Relaxed surfaces of LaBaNb2N3O3 (Pc)

Miller indices refer to the conventional cell with roughly a = 8.1 Å, b = 5.8 Å, c = 5.9 Å, beta = 90.1°. A slab's termination, or an adsorbate's site, needn't be the most stable one. Unless it was free, the lattice is the bulk crystal's, which may come from another functional.

A (100) slab (4 Ba, 4 La, 12 N, 8 Nb and 12 O atoms), relaxed in r2SCAN with the first 18 atoms held:
40
Lattice="5.813 0 0 0 5.8596 0 0 0 30.0915" pbc="T T F"
La 4.409 0.137 11.985
N 4.552 2.707 11.988
La 1.404 3.067 11.985
N 1.261 5.637 11.988
O 3.072 1.076 13.851
O 2.741 4.006 13.851
Nb 1.36 0.067 13.997
N 0.136 1.465 14.031
Nb 4.453 2.997 13.997
N 5.677 4.395 14.031
Ba 4.345 0.001 16.081
O 4.266 2.798 16.061
Ba 1.468 2.93 16.081
O 1.547 5.728 16.061
O 5.627 1.085 18.095
O 0.186 4.014 18.095
Nb 1.532 0.075 18.218
Nb 4.281 3.005 18.218
Ba 4.379 0.015 7.977
O 4.392 2.758 7.988
Ba 1.434 2.945 7.977
O 1.421 5.688 7.988
Nb 1.532 0.054 10.002
O 5.554 0.984 9.957
Nb 4.281 2.984 10.002
O 0.259 3.914 9.957
N 2.687 1.554 10.074
N 3.126 4.484 10.074
N 2.771 1.478 18.384
N 3.042 4.408 18.384
N 4.68 2.781 20.17
N 1.133 5.71 20.17
La 4.336 0.119 20.286
La 1.477 3.049 20.286
O 2.844 1.37 21.858
O 2.969 4.3 21.858
Nb 1.3 0.063 22.044
Nb 4.513 2.993 22.044
N 5.731 1.287 22.281
N 0.082 4.217 22.281

A (010) slab (4 Ba, 4 La, 12 N, 8 Nb and 12 O atoms), relaxed in r2SCAN with the first 16 atoms held:
40
Lattice="5.8596 0 0 0.0295 8.1607 0 0 0 27.7572" pbc="T T F"
N 5.637 8.152 12.233
Nb 0.038 2 12.332
Ba 2.901 4.084 12.44
La 3.067 8.149 12.376
O 5.698 4.064 12.519
Nb 0.046 6.222 12.504
O 3.977 1.855 13.713
N 1.479 6.298 13.724
O 1.047 1.855 14.044
N 4.409 6.298 14.033
O 2.768 4.064 15.239
Ba 5.831 4.084 15.317
Nb 2.976 6.222 15.253
Nb 2.967 2 15.425
La 0.137 8.149 15.381
N 2.707 8.152 15.524
O 4.639 1.813 8.383
N 4.729 6.318 8.565
Ba 0.075 4.032 9.271
O 2.816 4.085 9.305
Nb 3.181 1.956 9.544
Nb 3.204 6.172 9.468
N 2.617 8.137 9.513
La 0.128 8.149 9.674
O 0.98 6.056 10.761
N 1.273 2.05 10.937
N 4.197 1.98 11.042
O 3.931 6.16 11.238
O 1.001 6.16 16.519
N 1.267 1.98 16.715
N 4.203 2.05 16.82
O 3.91 6.056 16.997
La 3.058 8.149 18.084
Nb 0.251 1.956 18.213
N 5.547 8.137 18.244
Nb 0.274 6.172 18.29
Ba 3.005 4.032 18.486
O 5.746 4.085 18.452
N 1.799 6.318 19.192
O 1.709 1.813 19.374

A (100) slab (4 Ba, 4 La, 12 N, 8 Nb and 12 O atoms), relaxed in r2SCAN with the first 18 atoms held:
40
Lattice="5.813 0 0 0 5.8596 0 0 0 30.1071" pbc="T T F"
Nb 1.36 0.067 11.963
N 0.136 1.465 11.997
Nb 4.453 2.997 11.963
N 5.677 4.395 11.997
Ba 4.345 0.001 14.046
O 4.266 2.798 14.026
Ba 1.468 2.93 14.046
O 1.547 5.728 14.026
O 5.627 1.085 16.061
O 0.186 4.014 16.061
Nb 1.532 0.075 16.184
Nb 4.281 3.005 16.184
N 2.752 1.508 16.26
N 3.061 4.438 16.26
La 4.409 0.166 18.111
N 4.552 2.737 18.114
La 1.404 3.096 18.111
N 1.261 5.667 18.114
O 5.671 1.082 7.933
O 0.142 4.012 7.933
Nb 1.519 0.023 8.098
N 2.802 1.415 8.125
Nb 4.294 2.953 8.098
N 3.011 4.345 8.125
La 4.392 0.081 9.812
La 1.421 3.01 9.812
N 4.52 2.728 9.953
N 1.293 5.658 9.953
O 3.079 1.038 11.822
O 2.734 3.968 11.822
O 3.129 1.039 20.003
O 2.684 3.969 20.003
Nb 1.361 0.097 20.14
Nb 4.451 3.027 20.14
N 0.192 1.557 20.22
N 5.62 4.487 20.22
Ba 4.305 0.103 22.135
O 4.165 2.766 22.129
Ba 1.508 3.033 22.135
O 1.648 5.695 22.129

A (210) slab (8 Ba, 8 La, 24 N, 16 Nb and 24 O atoms), relaxed in r2SCAN with the first 27 atoms held:
80
Lattice="5.8596 0 0 0.0295 14.2042 0 0 0 29.0023" pbc="T T F"
Nb 0.046 2.321 12.129
N 2.707 5.715 12.105
O 4.006 8.269 12.589
O 1.076 7.998 12.78
N 1.479 1.366 12.893
N 4.409 1.113 13.07
La 3.067 3.533 13.633
N 5.637 3.652 13.553
Nb 2.976 0.07 13.709
Nb 2.997 6.951 13.692
O 5.728 10.515 13.711
Ba 2.93 10.591 13.683
N 4.395 5.969 14.423
O 1.085 13.102 14.381
N 1.465 5.746 14.579
O 4.014 12.798 14.595
Nb 0.067 4.724 15.255
Ba 5.86 8.237 15.335
O 2.798 8.289 15.274
N 2.707 0.957 15.444
La 0.137 1.073 15.36
Nb 0.075 11.767 15.469
O 4.006 3.511 15.929
O 1.076 3.24 16.119
N 1.508 10.812 16.232
N 4.438 10.559 16.41
N 5.667 13.098 16.893
N 0.028 0.766 7.522
O 0.083 8.217 7.511
Ba 0.072 3.228 8.455
La 0.183 10.199 8.666
O 2.728 3.362 8.866
Nb 0.02 6.955 8.913
N 2.694 10.078 8.872
Nb 5.711 13.917 8.903
O 4.017 12.975 9.125
O 1.2 12.565 9.286
N 4.457 5.741 9.547
N 1.593 6.085 9.503
Nb 2.948 11.461 10.054
Nb 2.966 4.69 10.176
N 5.74 8.306 10.217
O 5.717 1.03 10.346
Ba 2.845 1.105 10.347
La 2.922 8.112 10.496
O 0.968 3.62 10.982
N 4.455 10.661 11.025
N 1.471 10.468 11.237
O 3.944 3.309 11.322
Nb 5.878 9.537 11.929
O 2.783 13.11 12.039
La 0.188 5.761 12.059
Ba 5.856 12.922 12.06
La 3.15 13.025 16.911
Nb 3.007 2.142 16.984
Ba 2.951 5.919 16.966
Nb 2.987 9.472 16.97
O 5.766 5.687 17.051
N 4.441 1.229 17.727
O 1.127 8.356 17.699
O 4.057 8.12 17.881
N 1.559 0.956 18.034
La 0.071 10.489 18.538
Ba 0.023 3.535 18.641
Nb 0.074 0.017 18.746
O 2.839 3.63 18.65
N 2.726 10.41 18.781
Nb 0.085 7.164 19.046
O 4.094 13.018 19.364
O 0.994 12.594 19.67
N 4.54 5.888 19.787
N 1.65 6.29 19.848
Nb 2.979 4.915 20.128
N 5.613 8.647 20.087
Nb 2.778 11.781 20.095
O 5.615 1.174 20.197
La 3.174 8.528 20.37
Ba 3.043 1.356 20.537
N 3.101 10.653 21.449
O 2.972 3.704 21.504

A (001) slab (4 Ba, 4 La, 12 N, 8 Nb and 12 O atoms), relaxed in r2SCAN with the first 16 atoms held:
40
Lattice="5.813 0 0 0 8.1608 0 0 0 27.4911" pbc="T T F"
O 1.547 4.076 12.127
N 1.261 8.149 12.052
Nb 1.532 1.918 12.327
Ba 4.345 4.056 12.26
Nb 1.36 6.139 12.334
La 4.409 8.151 12.411
O 5.627 2.037 13.337
O 3.072 6.281 13.344
N 0.136 6.1 13.732
N 2.752 1.836 13.76
N 4.552 8.139 14.982
O 4.266 4.066 15.057
Ba 1.468 4.045 15.19
Nb 4.281 1.907 15.257
Nb 4.453 6.128 15.264
La 1.404 8.14 15.341
N 2.524 1.818 8.187
O 4.355 4.265 8.875
N 4.649 7.997 8.852
Nb 4.03 1.826 9.194
Ba 1.381 3.992 9.242
La 1.284 0.178 9.537
Nb 4.362 6.163 9.48
O 0.193 2.061 10.319
O 2.726 6.26 10.402
N 5.702 6.091 10.749
N 3.116 1.755 10.871
O 0.301 2.014 16.236
O 2.736 6.268 16.193
N 5.681 6.152 16.657
N 3.179 1.919 16.755
N 1.445 0.061 17.87
Nb 1.166 1.903 17.945
O 1.489 3.971 18.093
Nb 1.296 6.061 18.296
La 4.335 7.855 18.31
Ba 4.259 4.131 18.572
O 5.463 1.855 19.025
O 2.98 6.273 19.177
N 5.778 6.281 19.446
